Relaxed structures from a DFT study of interstitial H near the interface of monoclinic HfO2(001) on amorphous SiO2

They can include metastable forms and reference structures, such as a clean host or a free molecule. Learned potentials proposed many of the starting structures, and made any amorphous part.

A periodic cell (HHf50O178Si39, charge +1), relaxed in r2SCAN:
268
Lattice="11.4649 0 0 0.1224 11.5557 0 0 0 26.6217" pbc="T T T"
O 0.53 4.084 0.041
O 10.479 1.846 0.094
O 2.876 8.644 0.082
O 7.933 8.852 0.114
O 3.435 11.319 0.082
O 1.171 6.73 0.201
O 6.126 4.163 0.288
O 2.765 2.295 0.501
O 9.647 5.293 0.544
O 0.581 9.311 0.503
O 7.44 0.262 0.615
O 5.464 7.012 0.742
Hf 5.666 11.411 0.679
Hf 3.553 6.784 0.93
Hf 9.989 9.023 0.971
Hf 0.768 2.238 1.211
Hf 7.737 4.502 1.222
Hf 9.112 0.796 1.391
Hf 4.707 3.196 1.373
Hf 2.398 10.101 1.539
Hf 0.129 5.586 1.578
O 3.596 4.907 1.742
Hf 6.82 7.996 1.674
O 1.179 0.317 1.767
O 8.293 2.699 1.797
O 5.845 9.732 1.883
O 10.628 7.361 1.999
O 5.463 1.455 2.357
O 10.12 10.698 2.394
O 0.905 3.776 2.537
O 7.743 6.169 2.458
O 3.283 8.358 2.558
O 10.803 1.754 2.734
O 8.609 8.676 2.721
O 6.283 4.033 2.811
O 1.664 6.279 2.825
O 3.849 10.974 2.767
O 3.532 2.86 3.223
O 10.328 5.126 3.239
O 8.132 0.568 3.279
O 1.239 9.742 3.266
O 5.881 7.586 3.492
Hf 0.205 0.008 3.643
Hf 7.134 2.304 3.671
Hf 2.612 4.626 3.688
Hf 9.49 6.976 3.703
Hf 4.827 9.356 3.735
Hf 3.966 1.061 4.016
Hf 10.851 3.36 4.144
Hf 1.765 7.939 4.118
Hf 8.661 10.311 4.087
Hf 6.313 5.695 4.162
O 1.928 0.795 4.402
O 6.647 10.039 4.45
O 8.846 3.047 4.499
O 4.314 5.4 4.47
O 11.22 7.567 4.562
O 5.857 1.321 5.028
O 10.541 10.556 5.043
O 1.302 3.643 5.098
O 8.215 5.934 5.116
O 3.641 8.253 5.153
O 11.141 1.475 5.334
O 4.363 10.732 5.34
O 6.59 3.788 5.377
O 2.055 6.084 5.416
O 8.941 8.393 5.373
O 3.587 2.053 5.899
O 1.356 8.98 5.918
O 8.273 11.307 5.925
O 10.491 4.384 5.963
O 5.952 6.596 6.052
Hf 1.585 1.745 6.272
Hf 8.473 4.063 6.334
Hf 10.844 8.628 6.332
Hf 6.273 10.968 6.282
Hf 3.922 6.365 6.364
Hf 9.898 0.425 6.697
Hf 5.311 2.753 6.699
Hf 3.1 9.662 6.728
Hf 0.767 5.069 6.775
Hf 7.696 7.352 6.779
O 2.127 11.454 7.037
O 8.962 2.244 7.129
O 4.357 4.537 7.132
O 6.707 9.128 7.094
O 11.303 6.858 7.229
O 10.872 10.287 7.644
O 6.207 1.057 7.653
O 1.646 3.36 7.714
O 8.571 5.657 7.776
O 3.997 7.965 7.761
O 4.774 10.53 7.925
O 0.091 1.304 7.951
O 7.005 3.636 7.986
O 2.441 5.926 8.039
O 9.345 8.2 8.036
O 8.821 0.093 8.521
O 4.269 2.434 8.536
O 2.001 9.309 8.504
O 11.145 4.712 8.631
O 6.659 7.04 8.686
Hf 7.897 1.878 8.886
Hf 5.661 8.814 8.928
Hf 1.08 11.121 8.865
Hf 3.317 4.211 8.955
Hf 10.227 6.52 9.057
Hf 4.694 0.601 9.273
Hf 9.375 9.845 9.342
Hf 0.156 2.898 9.364
Hf 7.09 5.209 9.418
Hf 2.493 7.566 9.429
O 2.697 0.255 9.667
O 7.389 9.542 9.718
O 9.63 2.451 9.873
O 5.085 4.898 9.855
O 0.523 7.123 9.902
O 6.581 0.838 10.248
O 11.259 10.12 10.206
O 2.012 3.183 10.312
O 8.945 5.399 10.43
O 4.419 7.732 10.389
O 0.449 0.997 10.547
O 7.32 3.295 10.524
O 5.128 10.232 10.504
O 2.815 5.595 10.633
O 9.685 7.919 10.739
O 4.306 1.616 11.073
O 2.108 8.848 11.103
O 8.963 10.957 11.136
O 11.244 3.9 11.281
Hf 2.308 1.196 11.527
O 6.696 6.126 11.519
Hf 9.195 3.617 11.569
Hf 4.695 5.922 11.621
Hf 7.049 10.473 11.583
Hf 0.131 8.288 11.675
Hf 6.117 2.197 11.785
Hf 10.744 11.539 11.83
Hf 3.856 9.465 11.897
Hf 1.574 4.575 11.997
Hf 8.382 7.047 12.313
O 7.501 8.759 12.361
O 3.017 11.136 12.361
O 4.994 3.85 12.492
O 1.437 6.873 12.559
O 10.997 9.838 12.714
O 9.635 1.659 12.794
O 2.525 2.882 12.848
O 7.199 0.673 12.87
O 7.604 3.078 13.034
O 3.988 7.712 13.005
O 9.354 4.903 13.129
O 5.456 10.5 13.078
O 0.689 0.656 13.151
O 10.481 7.093 13.187
O 3.261 5.388 13.264
Si 3.987 3.086 13.545
O 4.769 1.585 13.613
Si 8.24 1.708 13.636
Si 2.694 6.882 13.579
O 0.5 4.776 13.717
Si 10.611 5.603 13.816
Si 5.029 0.033 14.24
O 8.09 6.901 14.32
O 1.592 9.806 14.265
Si 0.834 11.279 14.461
O 3.858 3.507 15.057
O 2.268 7.378 15.068
O 3.932 11.008 15.088
O 10.791 11.023 15.06
O 8.201 1.682 15.261
O 6.148 0.224 15.379
Si 1.596 8.784 15.537
O 8.955 9.107 15.533
H 11.341 4.585 15.579
O 10.581 5.199 15.622
O 1.528 0.403 15.71
Si 8.233 7.656 15.71
O 11.508 8.619 15.951
Si 10.345 9.772 15.999
Si 6.891 1.37 16.225
Si 2.903 11.107 16.314
O 5.99 2.721 16.412
O 6.813 7.794 16.434
Si 4.6 3.569 16.479
O 2.429 9.583 16.689
O 4.787 5.147 16.76
O 9.113 6.824 16.844
Si 10.297 5.847 17.21
O 3.531 2.963 17.518
O 10.216 10.315 17.497
O 3.417 0.309 17.577
O 0.221 6.534 17.607
O 7.219 0.774 17.69
O 4.612 7.695 17.67
Si 6.125 8.299 17.794
O 6.37 9.884 17.848
Si 4.258 6.129 17.938
O 2.677 5.963 18.167
O 10.034 4.695 18.323
Si 3.091 1.683 18.385
O 1.513 1.717 18.708
Si 7.052 11.076 18.71
Si 1.277 6.356 18.836
Si 10.079 10.583 19.071
O 5.066 5.629 19.243
O 6.711 7.685 19.19
O 10.769 0.368 19.444
O 8.485 10.695 19.384
O 3.995 1.727 19.703
O 1.385 7.724 19.651
Si 10.758 4.375 19.799
O 0.702 5.175 19.777
Si 0.412 1.455 19.873
O 10.78 9.369 19.891
O 5.949 11.367 19.85
O 11.042 2.822 20.04
Si 6.204 6.421 20.069
O 7.462 5.466 20.352
Si 0.756 8.931 20.503
O 1.843 10.14 20.46
Si 4.847 0.779 20.69
O 9.851 4.87 21.034
O 1.214 1.002 21.223
O 5.885 1.705 21.499
O 5.496 6.811 21.482
Si 8.36 5.015 21.622
Si 2.229 11.238 21.609
O 3.834 11.546 21.572
O 5.246 4.186 21.965
O 0.556 8.488 22.049
O 7.771 3.589 22.18
Si 6.265 2.992 22.377
Si 5.042 5.685 22.559
O 8.305 6.187 22.757
O 1.737 10.602 23.037
O 3.542 5.816 23.078
Si 0.752 9.332 23.416
O 6.048 2.468 23.9
O 5.99 5.805 23.866
Si 7.37 6.591 24.04
O 10.782 9.817 23.953
O 10.108 0.702 24.321
O 1.682 4.712 24.342
O 7.085 8.154 24.281
O 11.239 2.981 24.401
Si 3.203 5.178 24.541
O 8.274 10.396 24.488
O 3.515 1.421 24.575
O 1.332 8.387 24.589
O 10.671 5.486 24.755
Si 9.798 10.764 24.797
Si 4.788 2.425 24.892
O 4.111 3.881 24.914
Si 0.316 4.361 25.055
Si 11.078 1.61 25.195
Si 7.261 9.416 25.3
O 8.109 6.015 25.372
O 1.109 1.057 25.66
O 3.452 6.227 25.688
O 5.93 10.206 25.714
Si 9.67 6.207 25.793
Si 2.743 1.086 25.966
O 10.125 7.719 26.003
Si 1.376 8.212 26.189
O 5.197 1.828 26.363
O 9.965 10.77 26.417

A periodic cell (HHf50O178Si39, charge +1), relaxed in r2SCAN:
268
Lattice="11.4649 0 0 0.1224 11.5557 0 0 0 26.6217" pbc="T T T"
O 10.48 1.848 0.105
O 0.528 4.088 0.053
O 2.878 8.649 0.093
O 7.934 8.854 0.125
O 3.438 11.324 0.095
O 1.173 6.736 0.21
O 6.13 4.166 0.303
O 2.769 2.299 0.516
O 0.584 9.315 0.514
O 7.443 0.265 0.627
O 9.644 5.299 0.551
Hf 5.669 11.413 0.684
O 5.466 7.016 0.756
Hf 3.554 6.788 0.939
Hf 9.992 9.025 0.978
Hf 0.77 2.242 1.22
Hf 7.742 4.504 1.235
Hf 9.116 0.797 1.401
Hf 4.709 3.198 1.382
Hf 2.399 10.104 1.55
Hf 0.13 5.591 1.585
Hf 6.823 8 1.683
O 1.18 0.32 1.78
O 8.296 2.701 1.811
O 3.598 4.91 1.755
O 5.848 9.737 1.896
O 10.63 7.365 2.012
O 5.466 1.46 2.37
O 10.124 10.701 2.407
O 0.908 3.781 2.547
O 7.746 6.174 2.471
O 3.285 8.362 2.572
O 10.807 1.759 2.746
O 8.612 8.679 2.735
O 6.288 4.037 2.826
O 1.665 6.283 2.836
O 3.85 10.977 2.782
O 3.536 2.864 3.237
O 10.329 5.128 3.249
O 8.135 0.569 3.291
O 1.242 9.745 3.282
O 5.885 7.59 3.504
Hf 0.207 0.011 3.653
Hf 7.138 2.306 3.68
Hf 2.616 4.631 3.696
Hf 9.494 6.979 3.714
Hf 4.831 9.359 3.746
Hf 3.97 1.064 4.025
Hf 1.768 7.942 4.129
Hf 8.665 10.313 4.098
Hf 10.857 3.363 4.154
Hf 6.318 5.699 4.172
O 1.933 0.8 4.413
O 8.851 3.047 4.513
O 4.318 5.406 4.481
O 6.651 10.04 4.466
O 11.223 7.571 4.576
O 5.863 1.322 5.042
O 1.306 3.645 5.109
O 8.22 5.935 5.13
O 10.544 10.558 5.056
O 3.644 8.256 5.167
O 11.145 1.476 5.347
O 6.596 3.789 5.391
O 2.058 6.086 5.427
O 8.944 8.395 5.39
O 4.367 10.733 5.355
O 3.593 2.055 5.912
O 1.362 8.977 5.939
O 8.277 11.31 5.939
O 10.497 4.386 5.977
O 5.957 6.603 6.065
Hf 1.591 1.748 6.281
Hf 8.479 4.064 6.345
Hf 10.848 8.628 6.347
Hf 6.278 10.969 6.295
Hf 3.927 6.372 6.372
Hf 9.901 0.426 6.707
Hf 5.322 2.75 6.707
Hf 3.105 9.666 6.742
Hf 0.773 5.071 6.785
Hf 7.701 7.353 6.793
O 2.126 11.455 7.047
O 8.968 2.245 7.146
O 4.37 4.541 7.14
O 6.715 9.131 7.114
O 11.307 6.858 7.244
O 6.216 1.059 7.668
O 1.655 3.363 7.725
O 10.877 10.291 7.656
O 8.579 5.658 7.789
O 4.002 7.969 7.776
O 4.779 10.532 7.94
O 0.094 1.312 7.965
O 7.014 3.638 8.003
O 2.449 5.93 8.048
O 9.352 8.202 8.057
O 8.828 0.095 8.539
O 4.279 2.436 8.546
O 2.012 9.317 8.531
O 11.153 4.711 8.648
O 6.667 7.038 8.704
Hf 7.905 1.881 8.906
Hf 3.338 4.215 8.948
Hf 5.667 8.813 8.944
Hf 1.078 11.126 8.877
Hf 10.229 6.518 9.074
Hf 4.699 0.601 9.286
Hf 0.156 2.896 9.373
Hf 7.106 5.206 9.43
Hf 2.496 7.57 9.442
Hf 9.379 9.848 9.359
O 2.696 0.268 9.673
O 7.394 9.537 9.743
O 9.64 2.463 9.893
O 5.101 4.901 9.873
O 0.529 7.114 9.917
O 11.261 10.127 10.217
O 6.582 0.838 10.264
O 2.02 3.203 10.318
O 8.954 5.391 10.441
O 4.427 7.731 10.407
O 7.324 3.294 10.544
O 5.128 10.229 10.519
O 0.451 1.005 10.563
O 2.837 5.593 10.629
O 9.69 7.909 10.767
O 4.303 1.622 11.084
O 2.107 8.806 11.144
O 8.964 10.956 11.155
O 11.262 3.918 11.322
Hf 2.31 1.188 11.539
Hf 9.197 3.626 11.601
Hf 4.721 5.916 11.641
O 6.711 6.125 11.564
Hf 7.052 10.466 11.606
Hf 0.121 8.249 11.709
Hf 6.119 2.193 11.801
Hf 10.748 11.528 11.848
Hf 1.602 4.586 11.937
Hf 3.861 9.447 11.913
Hf 8.404 7.05 12.368
O 7.511 8.758 12.398
O 3.008 11.118 12.35
O 4.989 3.847 12.509
O 1.422 6.783 12.557
O 10.997 9.82 12.719
O 9.634 1.657 12.812
O 7.196 0.671 12.884
O 2.501 2.894 12.857
O 3.977 7.679 13.012
O 7.6 3.074 13.051
O 5.447 10.495 13.09
O 0.698 0.658 13.16
O 9.369 4.891 13.151
O 10.511 7.051 13.21
O 3.244 5.356 13.283
O 4.745 1.578 13.618
Si 3.972 3.086 13.556
Si 2.681 6.854 13.585
Si 8.238 1.704 13.657
O 0.474 4.755 13.812
Si 10.487 5.632 14.03
Si 5.017 0.027 14.254
O 1.586 9.807 14.269
O 8.175 6.915 14.386
Si 0.834 11.281 14.474
H 0.673 4.188 14.567
O 3.817 3.487 15.071
O 2.23 7.372 15.054
O 3.921 10.992 15.093
O 10.783 11.044 15.05
O 8.188 1.677 15.279
O 6.135 0.227 15.387
Si 1.571 8.781 15.541
O 10.427 5.358 15.622
O 8.926 9.166 15.566
O 1.529 0.401 15.721
Si 8.244 7.693 15.785
O 11.48 8.644 15.943
Si 10.331 9.808 16.014
Si 6.874 1.372 16.24
Si 2.898 11.093 16.326
O 5.966 2.72 16.41
O 6.771 7.827 16.405
Si 4.573 3.562 16.492
O 2.415 9.57 16.691
O 4.753 5.141 16.758
O 9.075 6.96 17.004
Si 10.27 5.895 17.159
O 3.506 2.95 17.527
O 10.248 10.373 17.505
O 3.419 0.295 17.584
O 0.199 6.581 17.599
O 7.19 0.778 17.706
O 4.583 7.694 17.657
Si 6.094 8.304 17.783
Si 4.226 6.13 17.937
O 6.33 9.892 17.854
O 2.649 5.97 18.158
O 10.016 4.74 18.297
Si 3.075 1.666 18.396
O 1.499 1.677 18.713
Si 7.028 11.071 18.72
Si 1.244 6.383 18.817
Si 10.069 10.596 19.085
O 5.039 5.632 19.239
O 6.679 7.689 19.178
O 8.468 10.68 19.373
O 10.729 0.386 19.498
O 1.391 7.747 19.646
O 3.987 1.722 19.708
Si 10.735 4.408 19.756
O 0.677 5.211 19.773
Si 0.389 1.473 19.885
O 10.77 9.377 19.896
O 5.939 11.362 19.874
O 11.041 2.854 20.007
Si 6.18 6.426 20.06
O 7.434 5.469 20.351
Si 0.75 8.942 20.501
O 1.824 10.166 20.468
Si 4.834 0.78 20.704
O 9.832 4.873 21.013
O 1.196 1.031 21.24
O 5.87 1.71 21.51
O 5.476 6.817 21.477
O 3.692 0.005 21.59
Si 8.349 5.021 21.607
Si 2.207 11.261 21.618
O 5.232 4.191 21.975
O 0.556 8.498 22.051
O 7.76 3.598 22.178
Si 6.257 3 22.38
Si 5.034 5.694 22.56
O 8.3 6.191 22.749
O 1.718 10.62 23.047
O 3.538 5.823 23.091
Si 0.747 9.339 23.419
O 6.048 2.477 23.908
O 5.986 5.818 23.865
Si 7.372 6.595 24.034
O 10.774 9.81 23.966
O 10.114 0.702 24.332
O 7.092 8.159 24.286
O 11.24 2.983 24.413
O 1.686 4.713 24.358
O 8.271 10.406 24.503
O 3.517 1.426 24.588
Si 3.206 5.182 24.551
O 1.333 8.398 24.596
O 10.675 5.491 24.766
Si 9.798 10.766 24.807
Si 4.792 2.431 24.901
O 4.113 3.887 24.933
Si 0.318 4.364 25.064
Si 11.081 1.613 25.205
Si 7.262 9.417 25.307
O 8.111 6.018 25.367
O 1.112 1.065 25.678
O 3.453 6.231 25.7
O 5.93 10.204 25.727
Si 9.668 6.21 25.797
Si 2.747 1.092 25.978
O 10.126 7.721 26.016
Si 1.378 8.219 26.195
O 5.201 1.831 26.374
O 9.966 10.773 26.429

A periodic cell (HHf50O178Si39, charge -1), relaxed in r2SCAN:
268
Lattice="11.4649 0 0 0.1224 11.5557 0 0 0 26.6217" pbc="T T T"
O 10.496 1.821 0.102
O 0.536 4.068 0.051
O 2.879 8.631 0.085
O 7.938 8.822 0.112
O 3.451 11.306 0.084
O 1.169 6.722 0.194
O 6.158 4.152 0.3
O 2.78 2.281 0.51
O 9.648 5.285 0.526
O 0.588 9.299 0.507
O 7.452 0.234 0.628
Hf 5.677 11.39 0.7
O 5.452 7.001 0.76
Hf 3.541 6.769 0.958
Hf 9.996 9.005 0.978
Hf 0.782 2.219 1.224
Hf 7.764 4.477 1.243
Hf 9.126 0.772 1.406
Hf 4.733 3.181 1.391
Hf 2.409 10.085 1.55
Hf 0.138 5.572 1.584
O 3.614 4.883 1.744
Hf 6.825 7.97 1.682
O 1.194 0.3 1.77
O 8.313 2.672 1.802
O 5.861 9.712 1.889
O 10.634 7.341 1.995
O 5.479 1.432 2.363
O 10.136 10.675 2.397
O 0.92 3.759 2.542
O 7.754 6.15 2.461
O 3.296 8.343 2.562
O 10.818 1.734 2.737
O 8.618 8.656 2.721
O 6.301 4.006 2.821
O 1.69 6.263 2.81
O 3.868 10.957 2.767
O 3.555 2.844 3.232
O 10.339 5.106 3.232
O 8.152 0.548 3.29
O 1.256 9.726 3.272
O 5.898 7.568 3.501
Hf 7.149 2.283 3.695
Hf 2.625 4.607 3.702
Hf 9.5 6.96 3.715
Hf 0.34 11.548 3.659
Hf 4.843 9.34 3.752
Hf 3.981 1.041 4.035
Hf 1.781 7.921 4.135
Hf 8.672 10.287 4.106
Hf 10.866 3.34 4.16
Hf 6.326 5.673 4.181
O 1.944 0.775 4.401
O 8.861 3.033 4.496
O 4.329 5.378 4.469
O 6.659 10.023 4.452
O 11.235 7.551 4.553
O 5.876 1.301 5.034
O 10.558 10.538 5.046
O 1.321 3.622 5.098
O 8.234 5.915 5.115
O 3.657 8.237 5.154
O 11.156 1.455 5.33
O 4.379 10.715 5.344
O 6.608 3.766 5.386
O 2.072 6.064 5.41
O 8.957 8.374 5.367
O 3.604 2.026 5.906
O 1.371 8.953 5.922
O 8.287 11.272 5.935
O 10.507 4.355 5.964
O 5.966 6.566 6.057
Hf 1.597 1.72 6.293
Hf 10.856 8.603 6.349
Hf 6.283 10.945 6.308
Hf 8.485 4.037 6.357
Hf 3.934 6.336 6.386
Hf 9.913 0.401 6.72
Hf 5.326 2.731 6.728
Hf 0.784 5.042 6.797
Hf 7.713 7.328 6.797
Hf 3.117 9.638 6.752
O 2.147 11.43 7.036
O 8.962 2.212 7.115
O 4.373 4.513 7.136
O 6.717 9.1 7.086
O 11.314 6.83 7.212
O 10.893 10.256 7.649
O 6.218 1.028 7.659
O 1.666 3.329 7.71
O 8.588 5.629 7.769
O 4.016 7.935 7.757
O 0.106 1.276 7.933
O 4.788 10.502 7.932
O 7.023 3.609 7.998
O 2.456 5.895 8.039
O 9.361 8.179 8.022
O 8.85 0.072 8.531
O 4.289 2.414 8.544
O 2.024 9.283 8.507
O 11.171 4.689 8.621
O 6.689 7.018 8.686
Hf 7.917 1.857 8.915
Hf 5.683 8.791 8.947
Hf 1.093 11.099 8.888
Hf 3.331 4.188 8.994
Hf 10.233 6.492 9.067
Hf 4.699 0.583 9.311
Hf 0.171 2.869 9.383
Hf 9.401 9.815 9.377
Hf 7.106 5.186 9.458
Hf 2.51 7.54 9.458
O 2.708 0.229 9.674
O 7.409 9.53 9.711
O 9.639 2.456 9.839
O 5.104 4.871 9.862
O 0.539 7.086 9.876
O 11.292 10.081 10.219
O 6.607 0.822 10.258
O 2.033 3.15 10.309
O 8.976 5.365 10.414
O 4.453 7.715 10.369
O 0.441 0.954 10.508
O 7.34 3.273 10.546
O 5.165 10.222 10.505
O 2.849 5.574 10.643
O 9.688 7.896 10.701
O 4.325 1.6 11.085
O 2.134 8.812 11.107
O 9 10.912 11.154
O 11.265 3.843 11.269
O 6.717 6.081 11.521
Hf 2.271 1.182 11.568
Hf 9.229 3.583 11.61
Hf 7.086 10.443 11.611
Hf 4.707 5.9 11.657
Hf 0.114 8.218 11.684
Hf 6.136 2.169 11.809
Hf 3.885 9.461 11.886
Hf 10.813 11.468 11.901
Hf 1.562 4.575 12.06
O 7.52 8.719 12.344
O 3.075 11.124 12.34
Hf 8.421 6.995 12.369
O 5.01 3.847 12.505
O 1.458 6.825 12.503
O 11.012 9.739 12.73
O 9.635 1.629 12.759
O 7.224 0.638 12.882
O 2.557 2.881 12.858
O 0.757 0.705 13.04
O 4.032 7.686 12.954
O 7.614 3.041 13.06
O 9.353 4.895 13.109
O 10.481 7.026 13.136
O 5.475 10.475 13.105
O 3.272 5.42 13.315
O 4.801 1.573 13.618
Si 4.012 3.068 13.558
Si 2.691 6.934 13.552
Si 8.268 1.672 13.654
O 0.483 4.768 13.677
Si 10.588 5.562 13.942
Si 5.026 0.013 14.262
O 8.078 6.923 14.348
O 1.459 10.297 14.443
Si 0.51 0.39 14.716
H 11.383 1.751 14.912
O 2.213 7.679 14.896
O 10.613 11.161 15.03
O 3.897 3.505 15.062
O 3.917 11.046 15.111
O 8.204 1.663 15.276
O 6.154 0.212 15.393
Si 1.492 9.059 15.445
O 10.403 5.41 15.544
O 8.86 9.175 15.507
Si 8.206 7.697 15.741
O 11.425 8.718 15.848
Si 10.264 9.863 15.921
O 1.593 0.638 15.974
Si 6.897 1.36 16.234
Si 2.883 11.146 16.347
O 6.01 2.72 16.428
O 6.736 7.827 16.391
Si 4.616 3.562 16.492
O 2.362 9.639 16.72
O 4.791 5.143 16.782
O 9.034 6.963 16.962
Si 10.253 5.913 17.067
O 3.554 2.945 17.525
O 10.17 10.337 17.465
O 3.518 0.263 17.629
O 0.151 6.633 17.564
O 7.206 0.768 17.709
O 4.566 7.7 17.666
Si 6.082 8.298 17.773
Si 4.197 6.136 17.921
O 6.346 9.878 17.876
O 2.615 5.977 18.087
O 10.007 4.745 18.215
Si 3.128 1.649 18.377
O 1.558 1.677 18.729
Si 1.213 6.399 18.748
Si 7.041 11.068 18.722
Si 10.067 10.59 19.034
O 6.663 7.661 19.169
O 4.954 5.649 19.268
O 10.755 0.376 19.425
O 8.477 10.692 19.396
O 1.389 7.734 19.627
O 4.022 1.754 19.713
Si 10.72 4.402 19.662
O 0.655 5.217 19.706
Si 0.4 1.47 19.834
O 11.039 2.849 19.937
O 10.775 9.383 19.87
O 5.953 11.36 19.884
Si 6.141 6.41 20.046
O 7.378 5.422 20.32
Si 0.75 8.936 20.468
O 1.83 10.155 20.453
Si 4.838 0.781 20.695
O 9.805 4.854 20.929
O 1.16 1.018 21.224
O 5.872 1.684 21.542
O 5.482 6.807 21.488
O 3.678 0.011 21.571
Si 8.337 5.002 21.551
Si 2.194 11.263 21.591
O 5.232 4.172 21.989
O 0.556 8.495 22.026
O 7.766 3.584 22.162
Si 6.266 2.985 22.385
Si 5.042 5.679 22.564
O 8.297 6.183 22.69
O 1.714 10.617 23.028
O 3.549 5.81 23.105
Si 0.749 9.332 23.396
O 6.077 2.476 23.922
O 6.005 5.807 23.86
O 10.773 9.795 23.946
Si 7.394 6.588 23.993
O 10.123 0.684 24.329
O 7.106 8.15 24.26
O 11.24 2.967 24.414
O 1.711 4.665 24.36
O 8.275 10.394 24.5
O 3.54 1.42 24.588
Si 3.221 5.163 24.563
O 1.337 8.398 24.582
O 10.71 5.484 24.755
Si 9.805 10.747 24.801
Si 4.817 2.421 24.91
O 4.141 3.878 24.945
Si 0.334 4.342 25.064
Si 11.093 1.592 25.203
O 8.146 6.008 25.312
Si 7.267 9.398 25.301
O 1.129 1.046 25.659
O 3.449 6.216 25.709
O 5.937 10.185 25.724
Si 9.689 6.201 25.777
Si 2.762 1.077 25.974
O 10.139 7.713 25.997
Si 1.38 8.206 26.183
O 5.222 1.817 26.379
O 9.973 10.749 26.419
